Relaxed structures: Pn-3m Cu2O(110) on P4/mmm K2PdCl4(201)

3 cells of Cu2O(110) on 1 of K2PdCl4(201), with [1-11] along [010]; the film is strained by +2.5% and −4.6% in the plane and +1.6% along its normal. The learned potential PET-MAD placed the film on the substrate, for up to three pairs of terminations. DFT then relaxed up to 6 Å on each side of the interface, with the rest of the substrate held and the rest of the film rigid, and the same atoms of each slab alone.

The interface (28 Cl, 96 Cu, 14 K, 48 O and 7 Pd atoms), relaxed in r2SCAN+rVV10:
193
Lattice="7.0043 0 0 0 10.6497 0 0 0 56" pbc="T T F"
Cl 1.611 6.538 6.588
Cl 5.38 6.551 6.577
K 3.489 8.86 6.603
Pd 6.997 7.605 7.827
Cl 1.645 8.732 9.037
Cl 5.345 8.733 9.035
K 3.499 5.928 9.12
Cl 1.648 3.355 9.3
Cl 5.353 3.358 9.299
K 7.002 0.776 9.386
Pd 7.003 4.454 10.502
Cl 1.641 5.568 11.716
Cl 5.361 5.569 11.716
K -0.001 8.268 11.835
K 3.499 2.986 11.865
Cl 1.649 0.345 11.964
Cl 5.352 0.351 11.962
Pd 0 1.436 13.179
Cl 1.637 2.513 14.412
Cl 5.367 2.513 14.412
K 0 5.25 14.498
K 3.502 10.575 14.498
Cl 1.637 7.988 14.584
Cl 5.367 7.988 14.584
Pd 0 9.064 15.817
K 0 2.229 17.136
K 3.502 7.554 17.136
Cl 1.637 10.141 17.05
Cl 5.367 10.141 17.05
Cl 1.637 4.966 17.222
Cl 5.367 4.966 17.222
Pd 0 6.043 18.455
Cl 1.651 7.121 19.676
Cl 5.356 7.128 19.676
K 3.509 4.541 19.813
K 0.031 9.848 19.813
Cl 1.642 1.983 19.885
Cl 5.41 1.982 19.863
Pd 0.016 3.041 21.168
K 3.566 1.19 22.166
K 7.002 6.747 22.267
Cl 1.657 4.117 22.424
Cl 5.355 4.072 22.433
Cl 5.431 9.369 22.549
Cl 1.728 9.307 22.57
Pd 0.101 10.579 23.612
Cl 1.775 1.271 24.58
Cl 5.449 1.235 24.652
K 6.991 3.84 25.223
Cu 5.21 0.013 26.379
Cu 2.807 1.281 26.485
Cu 1.686 7.725 27.095
O 5.63 5.732 27.267
O 2.23 5.948 27.354
O 1.219 9.512 27.414
O 0.188 2.378 27.467
Cu 0.623 0.607 27.607
O 3.576 2.553 27.648
Cu 0.405 5.755 27.644
Cu 5.27 7.502 27.553
O 4.88 9.315 27.605
Cu 3.062 9.657 27.635
Cu 2.904 4.269 27.725
Cu 5.398 2.358 27.762
Cu 5.199 5.028 28.895
Cu 0.645 3.291 28.975
Cu 2.955 6.642 28.961
Cu 3.033 1.558 29.101
Cu 0.643 8.811 29.062
Cu 5.387 10.3 29.085
O 2.502 0.547 30.546
Cu 0.669 0.589 30.548
Cu 5.313 2.437 30.538
O 1.115 4.202 30.519
Cu 2.952 4.208 30.511
O 4.789 4.202 30.507
Cu 0.613 5.976 30.497
O 3.471 7.637 30.455
Cu 5.301 7.699 30.498
O 0.126 7.755 30.5
Cu 2.999 9.42 30.509
O 5.841 0.671 30.552
Cu 2.977 1.511 32.032
Cu 0.642 3.285 32.029
Cu 5.311 5.061 32.032
Cu 2.977 6.835 32.029
Cu 0.642 8.611 32.032
Cu 5.312 10.385 32.029
Cu 0.639 0.624 33.555
O 0.134 2.394 33.554
O 3.484 2.407 33.554
Cu 5.311 2.403 33.552
Cu 2.974 4.174 33.555
O 2.468 5.944 33.554
Cu 0.641 5.953 33.552
O 5.819 5.957 33.554
Cu 5.309 7.724 33.555
O 1.15 9.507 33.554
Cu 2.976 9.503 33.552
O 4.803 9.494 33.554
Cu 2.977 1.51 35.076
Cu 0.642 3.286 35.079
Cu 5.312 5.06 35.076
Cu 2.977 6.836 35.079
Cu 0.642 8.61 35.076
Cu 5.311 10.386 35.079
Cu 0.641 0.628 36.599
O 2.468 0.619 36.601
O 5.819 0.632 36.601
Cu 5.309 2.399 36.602
O 1.15 4.182 36.601
Cu 2.976 4.178 36.599
O 4.803 4.169 36.601
Cu 0.639 5.949 36.602
O 0.134 7.719 36.601
O 3.484 7.732 36.601
Cu 5.311 7.728 36.599
Cu 2.974 9.499 36.602
Cu 2.977 1.511 38.126
Cu 0.642 3.285 38.123
Cu 5.311 5.061 38.126
Cu 2.977 6.835 38.123
Cu 0.642 8.611 38.126
Cu 5.312 10.385 38.123
Cu 0.639 0.624 39.65
O 0.134 2.394 39.648
O 3.484 2.407 39.648
Cu 5.311 2.403 39.646
Cu 2.974 4.174 39.65
O 2.468 5.944 39.648
Cu 0.641 5.953 39.646
O 5.819 5.957 39.648
Cu 5.309 7.724 39.65
O 1.15 9.507 39.648
Cu 2.976 9.503 39.646
O 4.803 9.494 39.648
Cu 2.977 1.51 41.17
Cu 0.642 3.286 41.173
Cu 5.312 5.06 41.17
Cu 2.977 6.836 41.173
Cu 0.642 8.61 41.17
Cu 5.311 10.386 41.173
Cu 0.641 0.628 42.694
O 2.468 0.619 42.695
O 5.819 0.632 42.695
Cu 5.309 2.399 42.697
O 1.15 4.182 42.695
Cu 2.976 4.178 42.694
O 4.803 4.169 42.695
Cu 0.639 5.949 42.697
O 0.134 7.719 42.695
O 3.484 7.732 42.695
Cu 5.311 7.728 42.694
Cu 2.974 9.499 42.697
Cu 2.977 1.511 44.22
Cu 0.642 3.285 44.217
Cu 5.311 5.061 44.22
Cu 2.977 6.835 44.217
Cu 0.642 8.611 44.22
Cu 5.312 10.385 44.217
Cu 0.647 0.668 45.716
O 3.492 2.449 45.694
Cu 5.324 2.483 45.726
Cu 2.982 4.218 45.716
Cu 0.654 6.033 45.726
O 5.827 5.999 45.694
Cu 5.317 7.768 45.716
O 1.157 9.548 45.694
Cu 2.989 9.582 45.726
O 0.152 2.441 45.765
O 2.487 5.991 45.765
O 4.822 9.541 45.765
Cu 2.903 1.401 47.096
Cu 5.238 4.951 47.096
Cu 0.568 8.501 47.096
Cu 0.617 3.372 47.302
Cu 2.952 6.922 47.302
Cu 5.286 10.472 47.302
Cu 0.554 0.869 48.643
Cu 5.352 2.507 48.617
Cu 2.889 4.419 48.643
Cu 0.683 6.057 48.617
Cu 5.224 7.968 48.643
Cu 3.017 9.607 48.617
O 2.377 0.682 48.742
O 4.711 4.232 48.742
O 0.042 7.782 48.742
O 5.77 0.758 48.787
O 1.1 4.308 48.787
O 3.435 7.857 48.787
Cu 3.13 2.245 49.45
Cu 5.465 5.795 49.45
Cu 0.795 9.345 49.45

The strained slab of Pn-3m Cu2O(110) alone (96 Cu and 48 O atoms), relaxed in r2SCAN+rVV10:
144
Lattice="7.0043 0 0 0 10.6497 0 0 0 35.84" pbc="T T F"
Cu 3.151 1.168 6.621
Cu 5.386 0.218 6.717
Cu 1.514 7.685 6.942
O 0.384 2.408 7.094
O 5.447 5.626 7.107
Cu 0.793 0.654 7.198
O 2.056 5.933 7.228
O 1.212 9.515 7.231
Cu 5.593 2.502 7.256
Cu 0.237 5.646 7.326
Cu 3.058 9.531 7.347
Cu 5.173 7.398 7.378
O 4.859 9.207 7.437
O 3.784 2.717 7.478
Cu 2.939 4.346 7.491
Cu 0.723 3.25 8.69
Cu 5.156 5.013 8.789
Cu 2.832 6.65 8.807
Cu 0.673 8.852 8.934
Cu 3.16 1.774 8.99
Cu 5.318 10.079 9.038
Cu 0.704 0.589 10.323
O 2.536 0.603 10.291
O 5.876 0.626 10.336
O 1.078 4.156 10.278
Cu 2.92 4.171 10.319
Cu 0.583 5.938 10.293
O 0.114 7.728 10.315
O 3.442 7.658 10.263
Cu 5.281 7.678 10.306
Cu 2.99 9.454 10.313
Cu 5.346 2.388 10.385
O 4.765 4.133 10.364
Cu 2.981 1.501 11.831
Cu 0.647 3.275 11.828
Cu 5.316 5.051 11.831
Cu 2.981 6.825 11.828
Cu 0.646 8.601 11.831
Cu 5.316 10.375 11.828
Cu 0.643 0.615 13.355
O 0.138 2.384 13.353
O 3.489 2.398 13.353
Cu 5.315 2.393 13.351
Cu 2.978 4.165 13.355
Cu 0.646 5.943 13.351
O 2.473 5.934 13.353
O 5.823 5.948 13.353
Cu 5.313 7.714 13.355
O 1.154 9.497 13.353
Cu 2.981 9.493 13.351
O 4.807 9.484 13.353
Cu 2.981 1.5 14.875
Cu 0.646 3.276 14.878
Cu 5.316 5.05 14.875
Cu 2.981 6.826 14.878
Cu 0.647 8.6 14.875
Cu 5.316 10.376 14.878
Cu 0.646 0.618 16.398
O 2.473 0.61 16.4
O 5.823 0.623 16.4
Cu 5.313 2.39 16.402
O 1.154 4.173 16.4
Cu 2.981 4.168 16.398
O 4.807 4.159 16.4
Cu 0.643 5.939 16.402
O 0.138 7.709 16.4
O 3.489 7.722 16.4
Cu 5.315 7.718 16.398
Cu 2.978 9.489 16.402
Cu 2.981 1.501 17.925
Cu 0.647 3.275 17.922
Cu 5.316 5.051 17.925
Cu 2.981 6.825 17.922
Cu 0.646 8.601 17.925
Cu 5.316 10.375 17.922
Cu 0.643 0.615 19.449
O 0.138 2.384 19.447
O 3.489 2.398 19.447
Cu 5.315 2.393 19.446
Cu 2.978 4.165 19.449
Cu 0.646 5.943 19.446
O 2.473 5.934 19.447
O 5.823 5.948 19.447
Cu 5.313 7.714 19.449
O 1.154 9.497 19.447
Cu 2.981 9.493 19.446
O 4.807 9.484 19.447
Cu 2.981 1.5 20.97
Cu 0.646 3.276 20.972
Cu 5.316 5.05 20.97
Cu 2.981 6.826 20.972
Cu 0.647 8.6 20.97
Cu 5.316 10.376 20.972
Cu 0.646 0.618 22.493
O 2.473 0.61 22.494
O 5.823 0.623 22.494
Cu 5.313 2.39 22.496
O 1.154 4.173 22.494
Cu 2.981 4.168 22.493
O 4.807 4.159 22.494
Cu 0.643 5.939 22.496
O 0.138 7.709 22.494
O 3.489 7.722 22.494
Cu 5.315 7.718 22.493
Cu 2.978 9.489 22.496
Cu 2.981 1.501 24.019
Cu 0.647 3.275 24.017
Cu 5.316 5.051 24.019
Cu 2.981 6.825 24.017
Cu 0.646 8.601 24.019
Cu 5.316 10.375 24.017
Cu 0.651 0.658 25.515
O 3.496 2.439 25.494
Cu 5.328 2.473 25.525
Cu 2.986 4.208 25.515
Cu 0.658 6.023 25.525
O 5.831 5.989 25.494
Cu 5.321 7.758 25.515
O 1.162 9.539 25.494
Cu 2.993 9.573 25.525
O 0.157 2.432 25.565
O 2.491 5.981 25.565
O 4.826 9.531 25.565
Cu 2.907 1.391 26.895
Cu 5.242 4.941 26.895
Cu 0.572 8.491 26.895
Cu 0.621 3.363 27.101
Cu 2.956 6.912 27.101
Cu 5.29 10.462 27.101
Cu 0.559 0.859 28.442
Cu 5.356 2.498 28.416
Cu 2.893 4.409 28.442
Cu 0.687 6.048 28.416
Cu 5.228 7.959 28.442
Cu 3.022 9.598 28.416
O 2.381 0.673 28.542
O 4.716 4.223 28.542
O 0.046 7.773 28.542
O 5.774 0.748 28.587
O 1.105 4.298 28.587
O 3.439 7.848 28.587
Cu 3.134 2.235 29.249
Cu 5.469 5.785 29.249
Cu 0.799 9.335 29.249
